Relaxed structures: amorphous SiO2/HfO2 with an oxide layer of 75% P and 25% Mg

Each slab has the added oxide between SiO2 below and HfO2 above. Learned potentials melted, quenched and relaxed it. DFT then relaxed only its middle, for up to 12 steps.

A slab (Hf24Mg2O113P6Si24), relaxed in r2SCAN:
169
Lattice="10.5 0 0 0 10.5 0 0 0 30" pbc="T T F"
O 8.751 1.072 5.34
O 0.899 1.515 5.457
O 9.747 3.645 5.547
O 7.981 8.925 5.617
O 6.188 0.344 5.817
O 9.071 6.394 5.824
O 3.649 1.097 5.872
Si 9.928 2.061 5.927
Si 7.746 10.481 6.057
O 7.373 4.471 6.196
Si 8.949 4.845 6.329
Si 2.13 1.106 6.455
Si 8.864 7.868 6.499
O 10.311 8.581 6.578
Si 5.07 1.144 6.67
O 5.533 2.681 6.836
O 1.906 10.106 7.032
Si 6.373 3.944 7.347
O 9.815 1.931 7.556
O 2.064 2.247 7.588
O 8.029 0.079 7.663
O 5.334 5.141 7.688
Si 0.784 9.171 7.715
O 9.45 4.824 7.886
O 8.181 7.773 7.984
O 4.922 0.519 8.17
O 1.421 7.861 8.4
Si 9.256 0.728 8.495
O 7.304 3.575 8.64
O 10.433 10.126 8.727
O 3.167 4.187 8.837
Si 4.35 5.271 8.956
O 3.718 6.763 9.036
Si 2.384 2.801 9.052
Si 8.524 4.501 9.19
Si 8.137 7.461 9.589
Si 4.583 0.848 9.708
O 7.922 5.881 9.727
Si 2.283 7.32 9.655
O 1.005 2.947 9.812
O 3.358 1.869 9.882
O 8.735 1.11 9.956
O 5.306 4.803 10.179
O 9.522 7.927 10.361
O 4.095 10.03 10.431
O 5.803 1.523 10.531
O 9.272 3.911 10.486
O 1.696 6.058 10.531
O 6.912 8.021 10.549
O 2.142 8.53 10.704
Si 0.115 3.264 11.093
Si 2.914 9.694 11.522
Si 8.972 0.955 11.553
Si 5.169 4.795 11.772
O 10.243 1.91 11.889
Si 2.061 5.352 11.949
Si 9.51 8.355 11.949
O 3.573 4.832 12.001
O 9.234 9.942 12.018
Si 6.106 1.765 12.094
O 0.978 4.158 12.135
Si 6.814 7.511 12.136
O 2.088 0.328 12.241
O 7.672 1.518 12.31
O 5.975 6.116 12.276
O 5.793 3.384 12.45
O 8.375 7.395 12.599
O 3.83 8.892 12.597
O 0.371 8.153 12.836
O 5.3 0.69 13.049
O 6.285 8.698 13.109
O 1.958 6.343 13.226
Si 4.998 9.615 13.411
Mg 1.471 1.381 13.773
P 1.032 7.325 13.997
O 10.208 1.833 14.547
Mg 6.143 3.84 14.637
O 4.076 4.029 14.567
O 2.122 8.379 14.579
O 7.963 3.119 14.681
O 2.99 1.794 14.997
O 6.216 5.786 14.957
O 0.162 6.773 15.008
O 4.408 9.411 14.958
P 9.044 2.321 15.377
O 3.969 6.948 15.482
P 3.373 8.405 15.544
P 3.721 2.987 15.601
O 8.238 0.944 15.803
P 5.43 6.396 16.063
O 5.2 2.707 16.225
O 6.016 7.651 16.647
O 9.511 2.999 16.653
O 2.884 3.526 16.798
O 2.923 8.853 16.881
P 7.974 0.175 17.14
O 5.115 5.331 17.13
O 6.564 10.15 17.186
O 8.998 9.568 17.298
Hf 5.724 3.665 18.097
O 8.183 1.27 18.273
O 7.623 4.006 18.488
O 0.634 4.486 18.526
O 0.759 1.949 18.606
O 7.836 7.102 18.628
Hf 6.017 8.464 18.557
Hf 9.539 3.246 18.705
Hf 2.272 3.269 18.718
O 0.748 7.291 18.729
O 4.185 7.34 18.681
O 0.801 9.721 18.687
O 4.259 2.458 18.818
Hf 2.507 8.644 19.012
Hf 9.543 8.543 19.052
O 4.583 9.836 19.073
O 7.413 9.429 19.609
O 5.676 4.803 19.817
O 2.643 4.855 19.949
Hf 7.641 5.805 20.06
Hf 0.681 5.876 20.095
Hf 0.781 0.633 20.151
Hf 4.189 0.929 20.181
O 9.389 4.766 20.201
Hf 4.212 6.13 20.234
Hf 7.88 0.685 20.281
O 2.536 10.103 20.431
O 9.454 2.076 20.532
O 9.607 10.01 20.482
O 6.079 1.656 20.613
O 2.438 2.115 20.591
O 6.005 7.268 20.612
O 9.491 7.229 20.669
O 2.467 7.343 20.668
O 0.745 0.861 22.299
O 4.246 0.856 22.297
O 7.75 0.855 22.298
O 0.753 6.112 22.304
O 4.245 6.104 22.302
O 7.746 6.106 22.299
O 0.748 3.389 22.49
O 4.247 3.382 22.494
O 7.75 3.382 22.493
O 0.749 8.637 22.493
O 4.248 8.631 22.496
O 7.749 8.631 22.494
Hf 2.496 2.271 22.78
Hf 5.997 2.269 22.781
Hf 9.5 2.269 22.783
Hf 2.498 7.519 22.788
Hf 5.998 7.518 22.785
Hf 9.5 7.52 22.784
Hf 0.749 4.855 23.885
Hf 4.247 4.853 23.885
Hf 7.749 4.853 23.883
Hf 0.749 10.107 23.883
Hf 4.249 10.105 23.882
Hf 7.75 10.104 23.883
O 2.497 0.899 24.252
O 5.998 0.897 24.254
O 9.496 0.898 24.258
O 2.496 3.705 24.309
O 5.998 3.705 24.308
O 9.5 3.706 24.311
O 2.498 6.148 24.264
O 5.996 6.146 24.257
O 9.495 6.147 24.255
O 2.498 8.959 24.312
O 5.999 8.956 24.308
O 9.5 8.956 24.311

A slab (Hf24Mg2O113P6Si24), relaxed in r2SCAN:
169
Lattice="10.5 0 0 0 10.5 0 0 0 31" pbc="T T F"
O 8.5 3.417 5.483
O 6.526 1.433 6.001
Si 7.221 2.867 6.403
O 3.839 0.305 6.571
O 5.876 3.805 6.615
Si 9.366 3.855 6.872
Si 5.399 0.698 6.968
O 9.153 5.465 7.025
O 0.466 3.497 7.092
O 6.089 9.77 7.235
O 1.533 9.385 7.422
Si 2.679 0.043 7.719
O 3.312 3.668 7.716
O 8.234 2.994 7.755
O 7.688 7.738 7.813
Si 4.943 3.433 7.926
O 1.906 1.447 7.951
Si 1.785 3.06 8.018
Si 8.811 6.591 8.146
O 5.182 1.82 8.158
O 10.291 7.312 8.338
Si 6.584 8.789 8.403
Si 1.046 8.331 8.601
O 2.461 7.602 9.044
O 5.242 8.067 9.025
O 5.672 4.279 9.106
O 3.459 9.999 9.065
O 8.081 5.749 9.343
O 1.367 3.552 9.514
O 7.314 9.8 9.452
Si 3.756 8.474 9.597
O 0.505 9.265 9.815
Si 6.856 4.917 10.011
O 7.557 3.816 10.976
O 6.062 5.919 11.008
Si 7.705 10.035 11.018
Si 1.037 3.374 11.08
O 0.043 7.125 11.207
O 3.815 8.33 11.215
Si 10.415 8.716 11.197
O 10.464 2.187 11.297
O 8.835 8.975 11.423
O 8.249 0.972 11.461
O 0.461 4.743 11.672
O 2.339 3.025 11.947
O 6.382 9.812 11.997
O 0.856 9.478 12.239
O 4.019 4.842 12.314
Si 9.369 1.713 12.38
Si 10.274 6.018 12.359
Si 7.886 4.213 12.534
Si 5.446 5.536 12.459
O 8.742 5.581 12.587
Si 4.009 7.987 12.788
O 4.928 1.075 13.066
Si 2.92 3.987 13.145
O 8.653 2.937 13.156
O 5.185 6.96 13.153
O 6.482 4.578 13.258
P 5.738 10.274 13.338
O 10.067 0.789 13.539
O 2.628 7.617 13.475
O 2.235 0.714 13.646
O 4.573 9.294 13.59
Si 0.883 10.332 13.596
O 0.155 6.817 13.72
O 1.894 4.816 13.984
Si 3.634 1.387 14.09
O 3.657 2.96 14.164
Si 1.347 7.607 14.452
O 6.658 10.38 14.502
O 0.909 9.176 14.752
O 4.015 0.78 15.529
O 9.749 4.764 15.603
Mg 1.304 4.889 15.776
O 1.64 6.914 15.908
O 3.682 8.685 16.336
Mg 6.7 0.252 16.501
O 6.578 2.526 16.483
Si 3.668 10.249 16.707
O 2.563 3.785 16.852
O 8.242 9.295 16.861
P 9.4 4.723 17.047
O 2.147 10.337 17.344
O 8.885 3.205 17.371
Hf 2.235 7.995 17.515
O 8.27 5.594 17.612
O 0.124 8.418 17.633
P 7.412 2.69 17.698
O 0.251 5.009 17.777
P 9.372 9.253 17.831
O 4.908 10.473 17.754
P 2.501 3.038 18.13
O 4.064 6.633 18.13
O 9.855 0.198 18.171
O 7.546 1.232 18.223
O 1.208 2.209 18.309
O 3.69 2.147 18.487
O 6.968 3.5 18.941
Hf 1.145 0.39 19.191
O 6.26 7.47 19.166
P 4.979 6.586 19.299
O 1.888 7.007 19.311
O 8.803 8.949 19.314
O 2.406 4.07 19.391
O 2.754 9.392 19.429
Hf 4.301 0.364 19.718
O 5.642 5.241 19.701
Hf 7.87 5.664 19.657
O 9.618 6.668 19.663
O 9.454 4.262 19.769
Hf 0.711 5.435 19.849
Hf 8.192 0.396 19.959
O 6.207 10.175 19.976
O 10.027 1.268 20.441
O 2.356 1.189 20.598
O 4.359 7.175 20.633
O 4.718 1.959 20.905
Hf 6.032 3.43 20.972
Hf 2.401 8.132 21.022
O 7.606 1.966 21.079
Hf 9.58 8.013 21.146
Hf 6.174 8.509 21.08
Hf 2.811 3.025 21.168
Hf 9.406 2.981 21.201
O 7.696 7.08 21.238
O 0.726 9.396 21.156
O 0.89 4.004 21.51
O 0.817 6.813 21.534
O 7.745 4.457 21.557
O 4.278 9.543 21.552
O 8.001 9.595 21.622
O 4.29 4.327 21.66
O 2.571 3.161 23.234
O 6.067 3.165 23.237
O 9.573 3.169 23.233
O 2.572 8.413 23.225
O 6.072 8.417 23.23
O 9.572 8.419 23.233
O 2.573 0.44 23.428
O 6.074 0.444 23.422
O 9.573 0.445 23.42
O 2.571 5.687 23.421
O 6.073 5.692 23.424
O 9.571 5.696 23.431
Hf 0.819 4.577 23.716
Hf 4.322 4.572 23.715
Hf 7.823 4.579 23.718
Hf 0.822 9.827 23.712
Hf 4.324 9.826 23.712
Hf 7.823 9.828 23.712
Hf 2.573 1.91 24.818
Hf 6.073 1.91 24.818
Hf 9.574 1.912 24.814
Hf 2.573 7.161 24.809
Hf 6.073 7.163 24.813
Hf 9.573 7.166 24.819
O 0.821 0.762 25.241
O 4.325 0.763 25.239
O 7.823 0.762 25.24
O 0.819 3.204 25.19
O 4.318 3.205 25.194
O 7.824 3.204 25.188
O 0.824 6.015 25.242
O 4.322 6.014 25.235
O 7.82 6.016 25.247
O 0.825 8.456 25.184
O 4.322 8.455 25.183
O 7.822 8.457 25.186

A slab (Hf24Mg2O113P6Si24), relaxed in r2SCAN:
169
Lattice="10.5 0 0 0 10.5 0 0 0 30" pbc="T T F"
O 1.021 2.878 5.422
O 8.848 3.365 5.402
O 8.934 8.699 5.55
O 9.662 0.844 5.553
O 3.728 3.622 5.588
O 1.872 5.429 5.609
O 8.555 5.945 5.632
O 5.6 1.878 5.89
Si 10.038 2.383 5.942
O 6.349 4.383 5.884
Si 2.183 3.877 6.018
Si 7.954 4.515 6.148
O 3.03 7.819 6.236
Si 5.149 3.364 6.336
Si 8.817 10.15 6.284
Si 9.135 7.288 6.351
O 4.617 9.996 6.405
O 7.244 10.468 6.401
O 0.26 7.228 6.529
Si 1.817 6.752 6.564
Si 5.798 0.552 6.781
Si 4.233 8.568 7.071
O 5.679 7.827 7.266
O 10.024 2.492 7.57
O 2.139 3.711 7.638
O 8.223 7.359 7.71
O 8.171 4.303 7.764
O 9.385 9.998 7.786
O 4.959 3.397 7.964
O 2.187 6.271 8.076
O 5.723 0.973 8.363
Si 6.803 7.678 8.435
Si 9.48 3.697 8.512
O 0.044 4.913 8.614
O 3.749 8.803 8.585
O 1.15 9.013 8.583
Si 1.66 4.864 8.671
Si 5.299 2.342 9.147
Si 10.202 9.527 9.067
Si 2.408 8.357 9.321
O 6.171 6.568 9.458
O 7.109 8.945 9.454
O 9.526 8.321 9.925
O 9.281 3.114 9.973
O 10.456 0.258 10.072
O 4.004 2.148 10.099
O 6.498 2.893 10.07
O 2.196 4.549 10.105
Si 8.13 8.646 10.747
O 2.417 7.843 10.753
Si 6.065 6.576 11.112
Si 9.468 3.175 11.588
Si 6.485 3.498 11.6
O 6.076 5.048 11.573
O 7.372 7.471 11.561
Si 10.03 0.219 11.654
Si 3.832 2.204 11.728
Si 1.795 4.497 11.688
O 4.701 7.175 11.736
O 8.609 9.886 11.702
O 0.209 4.187 11.895
O 3.277 0.733 12.108
O 9.87 1.724 12.152
O 2.708 3.267 12.228
O 7.992 3.451 12.163
O 2.255 5.925 12.2
O 5.294 2.631 12.33
Si 3.194 7.263 12.37
O 0.784 10.124 12.484
O 2.96 8.782 12.946
O 10.18 7.194 13.044
Si 2.329 10.237 12.959
O 3.418 6.71 14.119
O 2.365 0.433 14.45
P 0.004 6.898 14.433
O 1.06 5.631 14.609
O 7.605 4.461 14.786
P 2.3 6.538 15.127
O 1.329 7.835 15.068
O 5.11 4.441 15.366
O 5.031 1.103 15.492
O 0.297 1.25 15.522
O 9.56 7.038 15.579
P 1.775 0.797 15.814
P 6.63 4.642 15.856
O 2.525 2.006 16.406
Hf 4.6 2.897 16.499
O 2.706 6.112 16.489
O 8.679 2.107 16.56
P 5.307 0.182 16.706
O 6.776 5.892 16.741
O 6.672 10.027 16.707
O 1.655 10.079 16.699
P 9.758 1.145 16.791
Mg 10.379 8.398 16.779
O 9.423 10.139 16.89
O 6.49 3.478 16.98
O 4.198 9.72 17.044
O 5.349 1.318 17.826
O 0.214 1.522 17.991
O 3.799 3.87 18.163
O 1.163 7.796 18.18
O 9.031 7.871 18.267
Mg 7.672 2.719 18.428
O 1.148 4.399 18.416
O 8.717 4.466 18.471
O 6.508 7.893 18.539
Hf 2.56 9.416 18.538
Hf 7.689 9.546 18.461
Hf 7.683 6.216 18.554
O 3.668 7.69 18.559
Hf 2.261 6.112 18.673
O 3.055 0.862 18.815
Hf 2.093 2.621 18.771
O 8.252 0.909 18.859
O 0.806 9.78 19.705
O 6.097 5.835 19.792
O 6.05 9.879 19.787
Hf 4.826 0.97 19.919
O 6.03 2.655 19.852
Hf 10.104 4.385 19.922
Hf 5.072 7.9 19.92
Hf 10.274 7.946 19.938
Hf 9.914 0.945 19.973
Hf 4.881 4.258 19.99
O 0.842 6.2 20.13
O 0.792 2.559 20.222
O 3.515 5.913 20.331
O 3.464 2.714 20.439
O 8.846 2.73 20.447
O 8.823 6.231 20.37
O 3.625 9.495 20.382
O 8.835 9.493 20.376
O 9.966 0.869 22.041
O 9.966 4.364 22.045
O 9.966 7.87 22.043
O 4.718 0.872 22.061
O 4.716 4.37 22.06
O 4.719 7.866 22.059
O 2.19 0.868 22.248
O 7.437 0.865 22.245
O 7.437 4.367 22.238
O 2.193 7.869 22.25
O 7.438 7.865 22.235
O 2.192 4.364 22.251
Hf 3.308 2.616 22.546
Hf 8.555 2.616 22.523
Hf 3.309 6.117 22.544
Hf 8.557 6.116 22.523
Hf 3.307 9.619 22.543
Hf 8.555 9.615 22.522
Hf 0.714 0.866 23.631
Hf 5.973 0.864 23.642
Hf 0.718 4.363 23.633
Hf 5.974 4.365 23.64
Hf 0.718 7.867 23.631
Hf 5.975 7.863 23.638
O 4.679 2.62 24.02
O 9.924 2.615 23.998
O 4.678 6.117 24.02
O 9.925 6.117 23.997
O 4.678 9.619 24.015
O 9.922 9.621 23.997
O 1.866 2.613 24.067
O 7.122 2.617 24.056
O 1.864 6.116 24.06
O 7.122 6.116 24.054
O 1.863 9.616 24.064
O 7.121 9.61 24.056

A slab (Hf24Mg2O113P6Si24), relaxed in r2SCAN:
169
Lattice="10.5 0 0 0 10.5 0 0 0 30" pbc="T T F"
O 0.058 4.29 5.2
O 0.013 8.662 5.192
O 9.067 2.102 5.308
O 8.322 10.027 5.27
O 1.52 6.485 5.442
O 8.272 7.332 5.465
O 2.578 8.879 5.531
O 6.614 1.457 5.589
O 2.605 4.09 5.565
O 8.034 4.657 5.662
Si 9.034 8.709 5.841
Si 8.101 0.973 5.944
Si 9.26 3.594 5.869
Si 1.323 4.971 5.939
Si 1.286 8.006 5.92
O 4.25 2.17 6.049
O 4.821 10.1 5.955
O 4.728 7.453 6.086
Si 5.319 1.043 6.445
O 4.949 4.838 6.387
Si 3.943 8.838 6.382
Si 3.852 3.66 6.477
Si 8.076 6.075 6.469
Si 5.199 6.271 7.092
O 6.773 6.34 7.353
O 9.481 3.463 7.486
O 1.049 8.034 7.532
O 9.126 8.83 7.466
O 8.233 0.871 7.567
O 1.112 4.947 7.567
O 9.29 6.03 7.55
O 5.707 0.946 8.035
O 3.523 3.583 8.037
O 3.565 8.89 7.961
Si 10.117 4.784 8.19
O 4.507 6.543 8.539
Si 10.39 8.672 8.468
Si 7.152 0.854 8.786
O 1.491 1.993 8.814
O 0.34 10.112 9.073
Si 4.001 7.922 9.216
Si 2.754 2.903 9.285
O 7.381 2.229 9.684
O 9.915 4.78 9.739
O 9.954 7.736 9.676
Si 0.683 0.995 9.815
O 7.46 10.171 9.822
O 5.208 8.735 9.931
O 2.031 4.043 10.167
O 9.895 1.821 10.282
O 3.671 2.015 10.351
O 2.997 7.493 10.466
Si 8.481 2.302 10.891
O 1.597 0.717 11.148
Si 9.523 5.037 11.273
Si 9.652 7.828 11.254
Si 7.7 10.186 11.445
Si 3.144 1.006 11.542
Si 5.096 9.036 11.524
O 8.627 3.739 11.638
O 8.816 6.456 11.565
Si 1.874 4.489 11.687
O 8.849 9.127 11.729
O 3.871 10.089 11.686
O 8.067 1.165 11.97
O 0.478 5.23 11.979
O 3.236 5.304 11.959
Si 3.431 6.91 11.983
O 0.565 8.005 11.975
O 4.886 7.578 12.204
O 6.368 9.718 12.176
O 1.628 3.215 12.698
O 3.419 1.693 13.055
O 2.727 7.246 13.405
Hf 1.118 8.251 13.794
P 2.544 2.718 13.861
O 1.715 10.111 14.058
O 3.186 3.854 14.544
O 9.777 7.722 14.49
O 1.623 1.928 14.849
P 1.36 0.41 15.347
O 6.82 9.457 15.348
O 10.411 0.242 15.649
O 1.261 7.227 15.746
O 7.764 1.534 15.819
P 10.14 7.173 15.893
O 4.87 5.129 16.129
O 9.775 5.746 16.134
Mg 8.539 10.257 16.063
Hf 2.889 5.652 16.197
O 2.325 0.062 16.432
O 6.945 3.827 16.458
O 9.374 3.24 16.677
P 6.269 9.187 16.72
P 7.989 2.631 16.792
O 1.686 4.42 16.898
O 9.515 8.115 16.916
O 6.234 7.654 17.041
O 4.886 9.774 17.041
P 5.705 4.451 17.216
O 7.422 9.627 17.721
O 4.857 3.314 17.808
Hf 10.409 4.569 17.831
O 3.308 6.533 17.868
O 7.734 2.244 18.241
O 6.155 5.404 18.297
Hf 3.229 10.17 18.339
Hf 7.98 7.504 18.426
Mg 5.102 7.073 18.599
O 2.566 1.567 18.697
O 8.915 5.72 18.733
O 1.546 9.042 18.9
O 0.978 5.796 19.194
O 10.285 3.299 19.416
O 4.073 8.601 19.427
O 4.748 0.57 19.555
Hf 4.533 2.561 19.65
O 10.034 0.725 19.743
Hf 2.352 7.257 19.661
O 6.564 7.873 19.776
O 9.298 8.008 19.824
Hf 1.191 1.947 20.067
Hf 8.254 2.31 20.214
O 6.251 2.953 20.42
Hf 0.087 9.435 20.498
Hf 9.955 5.998 20.579
Hf 5.725 9.56 20.59
O 2.96 3.268 20.72
O 7.242 0.428 20.774
O 1.818 0.128 20.925
O 8.487 4.256 21.097
O 0.908 7.603 21.133
O 3.275 6.68 21.271
O 9.148 1.739 22.003
O 4.375 9.9 22.117
O 1.225 2.184 22.179
O 0.847 5.214 22.168
O 9.257 6.489 22.364
O 9.429 9.32 22.42
O 5.84 5.703 22.48
O 6.745 9.078 22.561
Hf 2.348 3.872 22.726
Hf 7.332 4.185 22.747
Hf 7.774 0.423 22.829
Hf 2.634 0.527 22.761
O 6.637 2.263 22.901
Hf 2.24 7.134 22.983
O 1.782 9.103 23.098
O 3.661 2.423 23.253
Hf 7.911 7.607 23.509
Hf 10.331 2.108 23.671
O 3.276 5.329 23.732
O 8.965 3.603 23.793
Hf 10.12 5.416 23.889
Hf 5.12 9.243 23.964
Hf 0.004 9.387 24.13
O 7.842 5.679 24.195
O 3.823 7.657 24.19
O 9.154 0.565 24.337
O 1.152 0.659 24.282
Hf 5.247 2.014 24.334
O 0.928 3.797 24.314
Hf 5.13 5.916 24.295
O 0.703 7.076 24.375
O 3.925 0.306 24.494
O 6.438 0.324 24.455
O 6.208 7.629 24.728
O 5.577 3.964 24.809
O 8.97 8.365 24.901

A slab (Hf24Mg2O113P6Si24), relaxed in r2SCAN:
169
Lattice="10.5 0 0 0 10.5 0 0 0 30" pbc="T T F"
O 4.976 3.59 5.38
O 7.311 4.863 5.431
O 5.118 6.359 5.44
O 6.064 8.851 5.492
O 5.819 0.955 5.581
O 8.28 0.032 5.713
O 8.697 2.614 5.686
O 0.345 1.408 5.759
O 3.318 1.573 5.858
Si 5.746 4.946 5.896
Si 4.845 2.131 6.132
O 3.46 8.271 6.095
Si 6.719 10.214 6.117
Si 8.514 4.124 6.244
O 9.864 5.05 6.189
Si 5.002 7.804 6.17
Si 9.296 1.217 6.262
Si 1.825 1.175 6.436
O 1.703 10.051 6.442
O 1.164 7.209 6.647
Si 2.095 8.552 6.922
Si 0.31 5.913 7.221
O 5.679 4.941 7.529
O 5.481 2.404 7.642
O 1.847 2.175 7.724
O 7.958 3.794 7.74
O 5.318 7.782 7.77
O 6.62 9.999 7.754
O 9.252 0.925 7.892
O 1.253 4.799 7.954
Si 6.4 3.652 8.213
O 9.771 6.56 8.246
O 2.117 8.838 8.52
Si 1.799 3.466 8.703
Si 5.643 9.071 8.703
O 8.858 8.914 8.921
O 4.357 10.012 9.021
Si 8.96 0.024 9.197
Si 9.394 7.486 9.472
O 3.085 3.896 9.616
Si 2.88 9.76 9.602
O 6.49 3.674 9.79
O 0.759 2.832 9.86
O 2.315 0.717 9.983
O 10.302 0.246 10.058
O 7.745 0.573 10.134
O 6.077 8.498 10.156
O 8.266 6.65 10.264
O 0.181 7.645 10.445
Si 0.911 1.344 10.484
O 3.435 6.206 10.832
O 2.813 8.894 10.931
Si 3.353 4.58 11.114
Si 6.368 3.76 11.386
Si 7.348 0.792 11.712
O 4.831 4.134 11.683
Si 3.172 7.537 11.7
Si 8.075 6.368 11.843
Si 5.996 8.56 11.805
O 6.754 2.282 11.953
O 7.4 4.891 12.007
O 0.746 1.25 12.112
Si 0.25 7.632 12.063
O 6.295 10.129 12.13
O 2.269 4.266 12.229
O 7.13 7.557 12.393
O 4.583 7.976 12.407
O 9.578 6.561 12.543
O 10.372 9.129 12.542
O 8.698 0.667 12.616
O 1.772 7.27 12.555
Si 10.219 0.205 12.82
Mg 1.589 4.393 13.961
O 0.156 0.338 14.414
O 6.398 9.215 14.862
O 1.097 6.045 15.047
O 1.62 2.849 15.209
O 0.931 8.581 15.17
P 0.027 9.887 15.611
O 9.128 9.424 15.822
P 1.001 7.209 15.959
O 4.359 5.899 16.284
O 4.455 8.485 16.282
P 6.061 9.123 16.271
O 3.631 3.536 16.366
P 2.082 2.981 16.631
O 0.674 0.007 16.81
O 2.382 7.335 16.781
O 6.027 4.072 17
P 3.909 7.254 16.979
P 4.601 4.499 17.079
O 10.495 7.27 17.079
O 6.734 7.952 17.098
O 6.024 10.398 17.112
O 1.337 4.111 17.323
Mg 8.736 8.511 17.449
O 2.239 1.82 17.593
O 4.258 7.137 18.429
O 4.266 4.671 18.554
Hf 0.932 0.456 18.857
O 7.547 2.213 18.867
O 10.063 9.235 18.895
O 4.985 2.158 19.026
O 10.42 2.298 19.047
O 2.089 9.207 18.965
O 7.555 9.29 18.976
O 6.957 5.778 19.141
O 1.967 5.896 19.133
Hf 6.257 0.518 19.187
Hf 6.299 3.808 19.22
O 9.919 5.804 19.153
Hf 0.763 4.236 19.308
Hf 6.254 7.702 19.327
O 4.992 9.369 19.273
Hf 0.906 7.577 19.405
O 2.434 0.771 20.253
Hf 8.905 2.213 20.476
O 2.394 3.863 20.48
Hf 3.523 5.812 20.455
Hf 3.467 9.392 20.503
Hf 3.712 2.303 20.57
Hf 8.573 5.741 20.6
Hf 8.851 9.352 20.574
O 7.671 3.908 20.728
O 7.66 0.548 20.753
O 2.448 7.58 20.832
O 7.681 7.591 20.798
O 10.25 0.468 20.873
O 4.974 4.083 20.925
O 4.978 7.308 20.919
O 4.921 0.583 21.032
O 10.139 4.018 21.022
O 10.22 7.63 21.015
O 3.794 2.279 22.644
O 9.045 2.274 22.643
O 3.796 5.771 22.639
O 9.044 5.776 22.639
O 3.794 9.288 22.636
O 9.042 9.287 22.635
O 1.069 2.277 22.842
O 6.32 2.273 22.833
O 1.066 5.774 22.836
O 6.318 5.769 22.84
O 1.067 9.278 22.832
O 6.316 9.273 22.836
Hf 5.201 0.524 23.125
Hf 10.451 0.527 23.127
Hf 5.201 4.02 23.13
Hf 10.453 4.023 23.131
Hf 5.207 7.522 23.126
Hf 10.454 7.526 23.123
Hf 2.538 2.275 24.23
Hf 7.784 2.271 24.225
Hf 2.539 5.774 24.221
Hf 7.789 5.77 24.224
Hf 2.538 9.278 24.22
Hf 7.789 9.275 24.221
O 3.827 0.527 24.598
O 9.076 0.523 24.6
O 3.829 4.025 24.602
O 9.076 4.026 24.599
O 1.392 7.526 24.645
O 3.831 7.527 24.591
O 9.081 7.528 24.592
O 1.385 0.524 24.654
O 6.634 0.524 24.651
O 1.388 4.028 24.656
O 6.637 4.019 24.655
O 6.642 7.521 24.651
